Relaxed structures from a DFT study of P at the coherent interface of Rh(111) with Ru(0001)

They can include metastable forms and reference structures, such as a clean host or a free molecule. Learned potentials proposed many of the starting structures, and made any amorphous part.

A periodic cell (PRh83Ru48), relaxed in r2SCAN with the first 24 atoms held:
132
Lattice="8.0618 4.6545 0 -8.0618 4.6545 0 1.3436 -0.7757 23.9322" pbc="T T T"
Ru -1.354 2.332 19.419
Ru 1.334 2.332 19.419
Ru 4.021 2.332 19.419
Ru -5.385 4.658 19.419
Ru -2.697 4.659 19.419
Ru -0.01 4.659 19.419
Ru 2.677 4.659 19.419
Ru 5.365 4.659 19.419
Ru 8.052 4.659 19.419
Ru -1.354 6.986 19.419
Ru 1.334 6.986 19.419
Ru 4.021 6.986 19.419
Rh -0.01 1.556 21.583
Rh 2.678 1.556 21.583
Rh -6.728 3.884 21.583
Rh -4.041 3.883 21.583
Rh -1.354 3.883 21.583
Rh 1.334 3.883 21.583
Rh 4.021 3.883 21.583
Rh 6.708 3.884 21.583
Rh -2.697 6.21 21.583
Rh -0.01 6.21 21.583
Rh 2.677 6.21 21.583
Rh 5.365 6.21 21.583
Rh -1.353 0.781 2.076
Rh 1.335 0.779 2.077
Rh -5.383 3.108 2.076
Rh -2.697 3.107 2.075
Rh -0.01 3.107 2.076
Rh 2.677 3.107 2.075
Rh 5.365 3.107 2.076
Rh -4.04 5.434 2.076
Rh -1.353 5.436 2.078
Rh 1.333 5.434 2.075
Rh 4.021 5.434 2.077
Rh -0.01 7.762 2.076
Rh -0.009 0.006 4.269
Rh -4.04 2.333 4.27
Rh -1.353 2.334 4.272
Rh 1.334 2.333 4.269
Rh 4.021 2.334 4.269
Rh -5.384 4.661 4.271
Rh -2.697 4.661 4.269
Rh -0.01 4.661 4.269
Rh 2.678 4.661 4.271
Rh 5.365 4.661 4.27
Rh -1.353 6.989 4.274
Rh 1.334 6.988 4.269
Rh -2.695 1.561 6.463
Rh -0.011 1.56 6.463
Rh 2.675 1.561 6.466
Rh -6.732 3.887 6.465
Rh -4.043 3.887 6.457
Rh -1.353 3.884 6.461
Rh 1.337 3.888 6.457
Rh 4.025 3.887 6.466
Rh 6.708 3.886 6.46
Rh -2.698 6.21 6.465
Rh -0.008 6.21 6.465
Rh 2.68 6.216 6.465
Rh -1.352 0.789 8.682
Rh 1.343 0.774 8.655
Rh -5.384 3.111 8.656
Rh -2.691 3.102 8.677
Rh -0.014 3.103 8.676
Rh 2.68 3.111 8.657
Rh 5.369 3.104 8.656
Rh -4.043 5.434 8.656
Rh -1.352 5.445 8.652
Rh 1.339 5.434 8.656
Rh 4.014 5.428 8.655
Rh -0.012 7.759 8.656
P -1.354 2.39 10.677
Rh -0.018 0.027 10.89
Rh -4.02 2.328 10.89
Rh 1.311 2.328 10.889
Rh 4.022 2.336 10.886
Rh -2.683 4.636 10.888
Rh -0.024 4.638 10.888
Rh -5.381 4.663 10.892
Rh 2.674 4.662 10.892
Rh 5.375 4.682 10.888
Rh -1.353 6.99 10.891
Rh 1.333 6.991 10.886
Ru -2.673 1.571 13.048
Ru 2.683 1.56 13.049
Ru -6.724 3.885 13.048
Ru 4.021 3.885 13.048
Ru -2.696 6.216 13.048
Ru -0.007 6.216 13.049
Ru 2.676 6.214 13.049
Ru -0.029 1.571 13.051
Ru -4.036 3.885 13.051
Ru -1.351 3.865 13.055
Ru 1.332 3.885 13.051
Ru 6.71 3.889 13.05
Ru -0.008 0.006 15.162
Ru -4.039 2.332 15.161
Ru -1.353 2.333 15.163
Ru 1.334 2.332 15.162
Ru 4.023 2.333 15.166
Ru -5.382 4.659 15.162
Ru -2.695 4.66 15.163
Ru -0.01 4.661 15.163
Ru 2.677 4.659 15.162
Ru 5.366 4.661 15.161
Ru -1.353 6.989 15.161
Ru 1.334 6.988 15.166
Ru -2.695 1.56 17.304
Ru -0.01 1.559 17.304
Ru 2.68 1.558 17.305
Ru -6.725 3.886 17.305
Ru -4.039 3.886 17.298
Ru -1.352 3.885 17.304
Ru 1.334 3.886 17.297
Ru 4.021 3.886 17.305
Ru 6.709 3.887 17.299
Ru -2.695 6.216 17.306
Ru -0.009 6.215 17.306
Ru 2.678 6.213 17.305
Rh -1.353 0.782 23.815
Rh 1.334 0.782 23.816
Rh 4.021 0.782 23.816
Rh -5.385 3.109 23.816
Rh -2.698 3.11 23.816
Rh -0.01 3.11 23.816
Rh 2.677 3.11 23.816
Rh 5.364 3.109 23.816
Rh 8.052 3.11 23.816
Rh -1.354 5.437 23.817
Rh 1.333 5.437 23.816
Rh 4.021 5.437 23.817

A periodic cell (PRh83Ru48), relaxed in r2SCAN with the first 24 atoms held:
132
Lattice="8.0618 4.6545 0 -8.0618 4.6545 0 1.3436 -0.7757 23.9322" pbc="T T T"
Ru -1.354 2.332 19.419
Ru 1.334 2.332 19.419
Ru 4.021 2.332 19.419
Ru -5.385 4.658 19.419
Ru -2.697 4.659 19.419
Ru -0.01 4.659 19.419
Ru 2.677 4.659 19.419
Ru 5.365 4.659 19.419
Ru 8.052 4.659 19.419
Ru -1.354 6.986 19.419
Ru 1.334 6.986 19.419
Ru 4.021 6.986 19.419
Rh -0.01 1.556 21.583
Rh 2.678 1.556 21.583
Rh -6.728 3.884 21.583
Rh -4.041 3.883 21.583
Rh -1.354 3.883 21.583
Rh 1.334 3.883 21.583
Rh 4.021 3.883 21.583
Rh 6.708 3.884 21.583
Rh -2.697 6.21 21.583
Rh -0.01 6.21 21.583
Rh 2.677 6.21 21.583
Rh 5.365 6.21 21.583
Rh 1.332 0.779 2.073
Rh -2.697 3.106 2.076
Rh -0.011 3.106 2.074
Rh 2.676 3.106 2.074
Rh 5.364 3.105 2.074
Rh -4.041 5.433 2.074
Rh -1.354 5.433 2.074
Rh 1.332 5.433 2.076
Rh 4.02 5.433 2.073
Rh 6.707 5.434 2.074
Rh -0.011 7.76 2.074
Rh 2.676 7.76 2.073
Rh -1.356 2.332 4.268
Rh 1.33 2.334 4.271
Rh 4.018 2.327 4.271
Rh 5.362 4.648 4.253
Rh -5.394 4.662 4.253
Rh -2.699 4.657 4.268
Rh -0.007 4.66 4.262
Rh 2.68 4.659 4.27
Rh 8.046 4.659 4.271
Rh -1.353 6.981 4.271
Rh 1.335 6.989 4.27
Rh 4.02 6.986 4.264
Rh -2.696 1.56 6.463
Rh -0.001 1.554 6.466
Rh 2.674 1.554 6.464
Rh -6.731 3.888 6.463
Rh -4.038 3.885 6.464
Rh -1.361 3.88 6.483
Rh 1.333 3.888 6.464
Rh 4.023 3.88 6.463
Rh 6.703 3.883 6.463
Rh -2.695 6.22 6.466
Rh -0.008 6.209 6.465
Rh 2.667 6.205 6.461
P -2.784 3.045 8.409
Rh -1.361 0.813 8.661
Rh 1.337 0.773 8.654
Rh -5.349 3.106 8.66
Rh -0.033 3.105 8.662
Rh 2.675 3.103 8.655
Rh 5.361 3.111 8.655
Rh -4.016 5.41 8.662
Rh -1.365 5.415 8.663
Rh 1.334 5.433 8.653
Rh 4.036 5.462 8.659
Rh -0.012 7.759 8.655
Rh -0.003 0.002 10.882
Rh -4.034 2.332 10.888
Rh -1.35 2.332 10.887
Rh 1.339 2.325 10.882
Rh 4.025 2.337 10.882
Rh -5.381 4.658 10.888
Rh -2.694 4.66 10.885
Rh -0.01 4.657 10.886
Rh 2.675 4.657 10.881
Rh 5.368 4.66 10.889
Rh -1.355 6.991 10.882
Rh 1.333 6.98 10.881
Ru -0.015 1.565 13.039
Ru -6.723 3.886 13.049
Ru 1.336 3.886 13.049
Ru 4.024 3.889 13.049
Ru 6.712 3.889 13.049
Ru -2.694 6.202 13.039
Ru -0.009 6.213 13.05
Ru 2.689 6.219 13.04
Ru -2.693 1.559 13.059
Ru 2.683 1.558 13.05
Ru -4.037 3.887 13.059
Ru -1.35 3.888 13.059
Ru -0.007 0.006 15.16
Ru -4.039 2.333 15.17
Ru -1.352 2.333 15.169
Ru 1.335 2.331 15.16
Ru 4.025 2.333 15.16
Ru -5.383 4.659 15.165
Ru -2.695 4.659 15.171
Ru -0.008 4.66 15.165
Ru 2.679 4.66 15.16
Ru 5.366 4.66 15.164
Ru -1.354 6.988 15.159
Ru 1.336 6.986 15.159
Ru -2.696 1.558 17.305
Ru -0.007 1.559 17.304
Ru 2.679 1.56 17.302
Ru -6.728 3.886 17.302
Ru -4.04 3.887 17.304
Ru -1.351 3.887 17.305
Ru 1.336 3.886 17.302
Ru 4.022 3.886 17.302
Ru 6.71 3.885 17.302
Ru -2.695 6.215 17.304
Ru -0.008 6.215 17.302
Ru 2.679 6.214 17.303
Rh -1.355 0.781 23.815
Rh 1.333 0.781 23.817
Rh 4.019 0.781 23.814
Rh -2.698 3.108 23.815
Rh -0.011 3.108 23.815
Rh 2.676 3.109 23.813
Rh 5.364 3.107 23.813
Rh 8.05 3.108 23.813
Rh -1.355 5.436 23.818
Rh 1.332 5.436 23.813
Rh 4.019 5.434 23.818
Rh 2.676 7.763 23.813

A periodic cell (PRh84Ru48), relaxed in r2SCAN with the first 24 atoms held:
133
Lattice="8.0618 4.6545 0 -8.0618 4.6545 0 1.3436 -0.7757 23.9322" pbc="T T T"
Ru -1.354 2.332 19.419
Ru 1.334 2.332 19.419
Ru 4.021 2.332 19.419
Ru -5.385 4.658 19.419
Ru -2.697 4.659 19.419
Ru -0.01 4.659 19.419
Ru 2.677 4.659 19.419
Ru 5.365 4.659 19.419
Ru 8.052 4.659 19.419
Ru -1.354 6.986 19.419
Ru 1.334 6.986 19.419
Ru 4.021 6.986 19.419
Rh -0.01 1.556 21.583
Rh 2.678 1.556 21.583
Rh -6.728 3.884 21.583
Rh -4.041 3.883 21.583
Rh -1.354 3.883 21.583
Rh 1.334 3.883 21.583
Rh 4.021 3.883 21.583
Rh 6.708 3.884 21.583
Rh -2.697 6.21 21.583
Rh -0.01 6.21 21.583
Rh 2.677 6.21 21.583
Rh 5.365 6.21 21.583
Rh 1.334 0.78 2.046
Rh -2.699 3.108 2.045
Rh -0.009 3.106 2.046
Rh 2.68 3.108 2.045
Rh 5.368 3.107 2.043
Rh -4.042 5.437 2.044
Rh -1.354 5.431 2.044
Rh 1.336 5.431 2.044
Rh 4.023 5.437 2.043
Rh 6.709 5.434 2.046
Rh -0.009 7.759 2.045
Rh 2.675 7.761 2.043
Rh -4.046 2.336 4.225
Rh -1.356 2.334 4.222
Rh 1.337 2.335 4.222
Rh 4.028 2.336 4.226
Rh -5.381 4.659 4.224
Rh -2.702 4.664 4.225
Rh -0.009 4.663 4.225
Rh 2.684 4.664 4.225
Rh 5.363 4.659 4.224
Rh 8.053 4.656 4.221
Rh -1.353 6.98 4.226
Rh 1.335 6.981 4.225
Rh -2.716 1.579 6.387
Rh -0.009 1.557 6.386
Rh 2.699 1.579 6.388
Rh -4.046 3.889 6.428
Rh -1.381 3.893 6.387
Rh 1.363 3.893 6.386
Rh 4.028 3.889 6.427
Rh 6.717 3.857 6.387
Rh -2.695 6.213 6.417
Rh -0.009 6.205 6.427
Rh 2.678 6.213 6.416
Rh 1.327 8.512 6.387
Rh 1.512 0.679 8.484
Rh -0.008 3.308 8.482
Rh 6.532 5.332 8.483
Rh -2.714 3.117 8.624
Rh 2.698 3.117 8.624
Rh 5.353 3.07 8.642
Rh -3.999 5.439 8.641
Rh 3.983 5.441 8.64
Rh -1.375 5.463 8.641
Rh 1.36 5.464 8.64
Rh -0.008 7.74 8.623
Rh 2.692 7.724 8.64
P -0.01 1.554 9.716
Rh 4.052 2.324 10.888
Rh -5.36 4.645 10.897
Rh 5.34 4.646 10.897
Rh -2.704 4.69 10.888
Rh -0.01 4.688 10.897
Rh 2.685 4.69 10.887
Rh -1.377 6.965 10.889
Rh 1.357 6.965 10.888
Rh 3.991 6.979 10.888
Rh -1.515 2.427 10.995
Rh 1.496 2.427 10.995
Rh 8.052 4.47 10.996
Ru 2.697 1.543 13.087
Ru -0.008 1.559 13.098
Ru -6.702 3.88 13.087
Ru -4.043 3.89 13.07
Ru -1.344 3.911 13.088
Ru 1.329 3.911 13.088
Ru 4.027 3.889 13.071
Ru 6.686 3.88 13.088
Ru -2.695 6.213 13.068
Ru -0.008 6.209 13.07
Ru 2.679 6.213 13.068
Ru 5.349 6.197 13.087
Ru -1.354 2.334 15.184
Ru 1.336 2.334 15.184
Ru 4.023 2.333 15.181
Ru -5.38 4.658 15.2
Ru -2.697 4.661 15.181
Ru -0.009 4.665 15.201
Ru 2.678 4.662 15.181
Ru 5.361 4.658 15.2
Ru 8.053 4.658 15.184
Ru -1.353 6.986 15.181
Ru 1.335 6.986 15.18
Ru 4.02 6.987 15.18
Ru -2.697 1.561 17.314
Ru -0.009 1.559 17.32
Ru 2.68 1.561 17.315
Ru -6.728 3.883 17.315
Ru -4.038 3.885 17.316
Ru -1.354 3.886 17.315
Ru 1.337 3.886 17.315
Ru 4.021 3.885 17.316
Ru 6.711 3.884 17.314
Ru -2.696 6.214 17.314
Ru -0.008 6.216 17.316
Ru 2.678 6.213 17.314
Rh -1.353 0.782 23.798
Rh 1.334 0.781 23.8
Rh 4.021 0.782 23.797
Rh -2.699 3.109 23.799
Rh -0.01 3.108 23.798
Rh 2.677 3.108 23.798
Rh 5.365 3.109 23.799
Rh 8.053 3.109 23.797
Rh -1.354 5.436 23.798
Rh 1.333 5.434 23.799
Rh 4.021 5.436 23.797
Rh 2.676 7.763 23.797

A periodic cell (PRh84Ru48), relaxed in r2SCAN with the first 24 atoms held:
133
Lattice="8.0618 4.6545 0 -8.0618 4.6545 0 1.3436 -0.7757 23.9322" pbc="T T T"
Ru -1.354 2.332 19.419
Ru 1.334 2.332 19.419
Ru 4.021 2.332 19.419
Ru -5.385 4.658 19.419
Ru -2.697 4.659 19.419
Ru -0.01 4.659 19.419
Ru 2.677 4.659 19.419
Ru 5.365 4.659 19.419
Ru 8.052 4.659 19.419
Ru -1.354 6.986 19.419
Ru 1.334 6.986 19.419
Ru 4.021 6.986 19.419
Rh -0.01 1.556 21.583
Rh 2.678 1.556 21.583
Rh -6.728 3.884 21.583
Rh -4.041 3.883 21.583
Rh -1.354 3.883 21.583
Rh 1.334 3.883 21.583
Rh 4.021 3.883 21.583
Rh 6.708 3.884 21.583
Rh -2.697 6.21 21.583
Rh -0.01 6.21 21.583
Rh 2.677 6.21 21.583
Rh 5.365 6.21 21.583
Rh 1.331 0.782 2.039
Rh -2.694 3.106 2.042
Rh -0.015 3.112 2.044
Rh 2.678 3.111 2.043
Rh 5.37 3.111 2.044
Rh -4.037 5.437 2.039
Rh -1.348 5.437 2.044
Rh 1.334 5.43 2.045
Rh 4.022 5.43 2.044
Rh 6.703 5.437 2.044
Rh -0.013 7.76 2.042
Rh 2.678 7.758 2.039
Rh -0.029 0.026 4.204
Rh -1.361 2.337 4.24
Rh 1.306 2.34 4.204
Rh 4.05 2.34 4.204
Rh -5.384 4.66 4.2
Rh -2.676 4.681 4.205
Rh -0.008 4.661 4.234
Rh 2.678 4.651 4.24
Rh 5.365 4.661 4.233
Rh -1.345 6.992 4.24
Rh 1.343 6.961 4.206
Rh 4.013 6.96 4.205
Rh 2.678 1.746 6.3
Rh -3.875 3.791 6.301
Rh 1.169 8.447 6.302
Rh -0.029 1.57 6.44
Rh -2.676 6.224 6.44
Rh 2.678 6.19 6.441
Rh -1.32 3.893 6.451
Rh 1.312 3.908 6.451
Rh 4.043 3.908 6.45
Rh 6.677 3.893 6.451
Rh -0.017 6.181 6.452
Rh 5.373 6.181 6.452
P -5.383 4.661 7.565
Rh -2.673 3.093 8.67
Rh -0.018 3.139 8.659
Rh 2.679 3.131 8.67
Rh 5.375 3.139 8.659
Rh -1.319 5.426 8.659
Rh 1.313 5.41 8.659
Rh 4.044 5.41 8.659
Rh 6.675 5.426 8.659
Rh -0.032 7.748 8.67
Rh 1.168 0.872 8.82
Rh -3.872 5.528 8.82
Rh 2.677 7.573 8.821
Rh -4.017 2.328 10.947
Rh -1.347 2.327 10.911
Rh 1.342 2.353 10.945
Rh 4.011 2.353 10.945
Rh -2.683 4.638 10.947
Rh 8.037 4.638 10.946
Rh -0.009 4.658 10.914
Rh 2.677 4.665 10.91
Rh 5.363 4.658 10.914
Rh -1.361 6.981 10.911
Rh 1.309 6.982 10.946
Rh -5.384 4.659 10.956
Ru -2.687 1.553 13.081
Ru -0.009 1.56 13.082
Ru 2.679 1.567 13.084
Ru -4.033 3.884 13.084
Ru -1.341 3.883 13.081
Ru 1.335 3.897 13.081
Ru 4.024 3.897 13.08
Ru 6.7 3.883 13.081
Ru -2.694 6.215 13.082
Ru -0.017 6.207 13.081
Ru 2.679 6.212 13.081
Ru 1.33 8.538 13.083
Ru -4.039 2.332 15.186
Ru -1.352 2.332 15.188
Ru 1.335 2.334 15.186
Ru 4.021 2.335 15.186
Ru -5.384 4.66 15.186
Ru -2.695 4.659 15.186
Ru -0.009 4.66 15.191
Ru 2.678 4.662 15.188
Ru 5.365 4.66 15.19
Ru 8.051 4.659 15.186
Ru -1.354 6.987 15.188
Ru 1.333 6.986 15.186
Ru -2.696 1.559 17.317
Ru -0.008 1.559 17.315
Ru 2.679 1.559 17.315
Ru -6.726 3.886 17.316
Ru -4.04 3.886 17.315
Ru -1.353 3.886 17.317
Ru 1.336 3.886 17.317
Ru 4.022 3.886 17.317
Ru 6.71 3.886 17.317
Ru -2.696 6.214 17.316
Ru -0.009 6.214 17.317
Ru 2.679 6.214 17.316
Rh 1.331 0.783 23.798
Rh 4.021 0.782 23.799
Rh -5.385 3.109 23.799
Rh -2.698 3.109 23.799
Rh -0.012 3.112 23.797
Rh 2.676 3.107 23.797
Rh 5.365 3.107 23.796
Rh 8.053 3.112 23.797
Rh -1.352 5.438 23.797
Rh 1.336 5.436 23.796
Rh 4.021 5.434 23.798
Rh 6.706 5.436 23.796

A slab (PRh84Ru48), relaxed in r2SCAN with the first 24 atoms held:
133
Lattice="8.0618 4.6545 0 -8.0618 4.6545 0 0 0 34.64" pbc="T T F"
Ru -0.002 0.003 12.831
Ru -4.033 2.33 12.831
Ru -1.346 2.33 12.831
Ru 1.341 2.33 12.831
Ru 4.029 2.33 12.831
Ru -5.377 4.657 12.831
Ru -2.689 4.657 12.831
Ru -0.002 4.657 12.831
Ru 2.685 4.657 12.831
Ru 5.372 4.657 12.831
Ru -1.346 6.984 12.831
Ru 1.341 6.984 12.831
Rh -2.69 1.555 14.995
Rh -0.002 1.554 14.995
Rh 2.685 1.555 14.995
Rh -6.721 3.882 14.995
Rh -4.033 3.881 14.995
Rh -1.346 3.881 14.995
Rh 1.341 3.881 14.995
Rh 4.029 3.881 14.995
Rh 6.716 3.882 14.995
Rh -2.689 6.209 14.995
Rh -0.002 6.209 14.995
Rh 2.685 6.209 14.995
Ru -2.687 1.555 6.505
Ru 0 1.555 6.505
Ru 2.687 1.555 6.505
Ru -6.718 3.883 6.505
Ru -4.031 3.882 6.505
Ru -1.344 3.883 6.505
Ru 1.343 3.882 6.505
Ru 4.031 3.882 6.505
Ru 6.718 3.883 6.505
Ru -2.688 6.21 6.505
Ru 0 6.21 6.505
Ru 2.687 6.21 6.505
Ru -0.001 0.003 8.565
Ru -4.032 2.33 8.566
Ru -1.345 2.33 8.566
Ru 1.343 2.33 8.566
Ru 4.03 2.33 8.566
Ru -5.376 4.658 8.566
Ru -2.688 4.658 8.566
Ru -0.001 4.658 8.566
Ru 2.686 4.658 8.566
Ru 5.373 4.658 8.566
Ru -1.345 6.985 8.566
Ru 1.343 6.985 8.566
Ru -2.69 1.554 10.712
Ru -0.003 1.554 10.712
Ru 2.684 1.554 10.712
Ru -6.721 3.881 10.712
Ru -4.034 3.881 10.712
Ru -1.346 3.881 10.712
Ru 1.341 3.881 10.712
Ru 4.028 3.881 10.712
Ru 6.715 3.881 10.712
Ru -2.69 6.208 10.712
Ru -0.003 6.208 10.712
Ru 2.684 6.208 10.712
Rh -1.345 0.779 17.222
Rh 1.341 0.779 17.222
Rh -5.377 3.107 17.224
Rh -2.689 3.106 17.225
Rh -0.002 3.106 17.224
Rh 2.685 3.106 17.225
Rh 5.373 3.107 17.224
Rh -4.033 5.434 17.224
Rh -1.345 5.434 17.224
Rh 1.342 5.434 17.225
Rh 4.029 5.434 17.224
Rh -0.002 7.762 17.222
Rh -0.003 0.003 19.415
Rh -4.033 2.33 19.417
Rh -1.347 2.332 19.418
Rh 1.34 2.332 19.418
Rh 4.027 2.33 19.417
Rh -5.377 4.657 19.418
Rh -2.691 4.658 19.416
Rh -0.003 4.659 19.417
Rh 2.684 4.658 19.416
Rh 5.371 4.657 19.418
Rh -1.347 6.985 19.418
Rh 1.341 6.985 19.418
Rh -2.688 1.553 21.61
Rh -0.003 1.553 21.611
Rh 2.68 1.553 21.61
Rh -6.723 3.883 21.611
Rh -4.035 3.882 21.613
Rh -1.347 3.882 21.613
Rh 1.339 3.882 21.613
Rh 4.028 3.882 21.613
Rh 6.716 3.883 21.61
Rh -2.691 6.21 21.613
Rh -0.004 6.213 21.61
Rh 2.684 6.21 21.613
Rh -1.352 0.781 23.816
Rh 1.343 0.781 23.816
Rh -5.381 3.107 23.821
Rh -2.697 3.111 23.81
Rh -0.005 3.104 23.821
Rh 2.688 3.11 23.81
Rh 5.371 3.107 23.821
Rh -4.03 5.436 23.81
Rh -1.349 5.426 23.81
Rh 1.34 5.426 23.81
Rh 4.02 5.436 23.81
Rh -0.005 7.756 23.816
Rh -0.004 0.004 25.984
Rh -4.038 2.333 25.992
Rh -1.349 2.32 25.994
Rh 1.342 2.32 25.996
Rh 4.03 2.333 25.991
Rh -5.387 4.666 25.996
Rh -2.692 4.659 25.994
Rh -0.004 4.655 25.992
Rh 2.683 4.658 25.994
Rh 5.379 4.666 25.995
Rh -1.337 6.989 25.995
Rh 1.329 6.989 25.994
Rh 2.704 1.567 28.143
Rh -1.36 3.888 28.15
Rh -0.007 6.18 28.142
Rh 2.681 6.197 28.15
Rh 5.343 6.223 28.142
Rh -0.008 1.633 28.224
Rh 6.643 3.842 28.224
Rh -4.027 3.885 28.151
Rh 1.346 3.888 28.151
Rh 4.014 3.885 28.151
Rh -2.696 6.197 28.151
Rh 1.405 8.495 28.224
P 8.055 4.657 29.745

A slab (PRh84Ru48), relaxed in r2SCAN with the first 24 atoms held:
133
Lattice="8.0618 4.6545 0 -8.0618 4.6545 0 0 0 34.64" pbc="T T F"
Ru -0.002 0.003 12.831
Ru -4.033 2.33 12.831
Ru -1.346 2.33 12.831
Ru 1.341 2.33 12.831
Ru 4.029 2.33 12.831
Ru -5.377 4.657 12.831
Ru -2.689 4.657 12.831
Ru -0.002 4.657 12.831
Ru 2.685 4.657 12.831
Ru 5.372 4.657 12.831
Ru -1.346 6.984 12.831
Ru 1.341 6.984 12.831
Rh -2.69 1.555 14.995
Rh -0.002 1.554 14.995
Rh 2.685 1.555 14.995
Rh -6.721 3.882 14.995
Rh -4.033 3.881 14.995
Rh -1.346 3.881 14.995
Rh 1.341 3.881 14.995
Rh 4.029 3.881 14.995
Rh 6.716 3.882 14.995
Rh -2.689 6.209 14.995
Rh -0.002 6.209 14.995
Rh 2.685 6.209 14.995
P 0 0.004 4.873
Ru -0.002 1.672 6.439
Ru -6.618 3.823 6.439
Ru 6.617 3.824 6.439
Ru -2.719 1.573 6.517
Ru 2.717 1.573 6.517
Ru -4.039 3.87 6.505
Ru -1.331 3.882 6.503
Ru 1.328 3.882 6.505
Ru 4.036 3.869 6.505
Ru -2.696 6.221 6.505
Ru -0.001 6.173 6.517
Ru 2.693 6.221 6.503
Ru -0.002 0.003 8.584
Ru -4.037 2.332 8.566
Ru -1.342 2.329 8.563
Ru 1.338 2.328 8.563
Ru 4.034 2.333 8.566
Ru -5.38 4.655 8.563
Ru -2.689 4.658 8.571
Ru -0.002 4.653 8.566
Ru 2.686 4.657 8.571
Ru 5.375 4.655 8.563
Ru -1.346 6.988 8.563
Ru 1.342 6.988 8.563
Ru -2.69 1.553 10.724
Ru -0.004 1.55 10.713
Ru 2.684 1.553 10.724
Ru -6.724 3.882 10.713
Ru -4.037 3.882 10.71
Ru -1.347 3.878 10.711
Ru 1.341 3.878 10.71
Ru 4.03 3.882 10.711
Ru 6.717 3.882 10.712
Ru -2.688 6.209 10.711
Ru -0.003 6.208 10.724
Ru 2.682 6.209 10.711
Rh -1.346 0.779 17.225
Rh 1.341 0.778 17.225
Rh -5.376 3.105 17.224
Rh -2.689 3.106 17.224
Rh -0.003 3.107 17.224
Rh 2.685 3.105 17.225
Rh 5.371 3.105 17.225
Rh -4.034 5.433 17.225
Rh -1.346 5.433 17.225
Rh 1.341 5.433 17.224
Rh 4.028 5.432 17.225
Rh -0.002 7.76 17.225
Rh -1.348 2.329 19.417
Rh 1.339 2.329 19.417
Rh 4.026 2.329 19.418
Rh -5.379 4.656 19.417
Rh -2.692 4.656 19.416
Rh -0.004 4.656 19.418
Rh 2.683 4.656 19.417
Rh 5.37 4.656 19.417
Rh 8.057 4.656 19.417
Rh -1.348 6.983 19.417
Rh 1.339 6.983 19.417
Rh 4.027 6.983 19.418
Rh -0.005 1.552 21.611
Rh 2.682 1.552 21.612
Rh -4.036 3.88 21.612
Rh -1.349 3.88 21.612
Rh 1.338 3.88 21.612
Rh 4.026 3.88 21.612
Rh 6.713 3.88 21.611
Rh -2.693 6.207 21.612
Rh -0.005 6.207 21.612
Rh 2.682 6.207 21.612
Rh 5.369 6.207 21.612
Rh 1.338 8.534 21.611
Rh 1.337 0.776 23.817
Rh -2.694 3.103 23.817
Rh -0.007 3.103 23.817
Rh 2.681 3.103 23.817
Rh 5.368 3.103 23.817
Rh -4.038 5.431 23.817
Rh -1.35 5.43 23.817
Rh 1.337 5.43 23.817
Rh 4.024 5.431 23.817
Rh 6.712 5.431 23.817
Rh -0.007 7.758 23.817
Rh 2.681 7.758 23.817
Rh -1.35 2.328 25.995
Rh 1.337 2.328 25.995
Rh 4.025 2.328 25.995
Rh -5.381 4.655 25.995
Rh -2.693 4.655 25.995
Rh -0.006 4.655 25.995
Rh 2.681 4.655 25.995
Rh 5.369 4.655 25.995
Rh 8.056 4.655 25.995
Rh -1.35 6.982 25.995
Rh 1.337 6.982 25.995
Rh 4.025 6.982 25.995
Rh -0.009 1.55 28.148
Rh 2.678 1.55 28.148
Rh -4.04 3.878 28.148
Rh -1.353 3.878 28.148
Rh 1.334 3.877 28.148
Rh 4.022 3.878 28.148
Rh 6.709 3.878 28.148
Rh -2.697 6.205 28.148
Rh -0.009 6.205 28.148
Rh 2.678 6.205 28.148
Rh 5.365 6.205 28.148
Rh 1.334 8.532 28.148
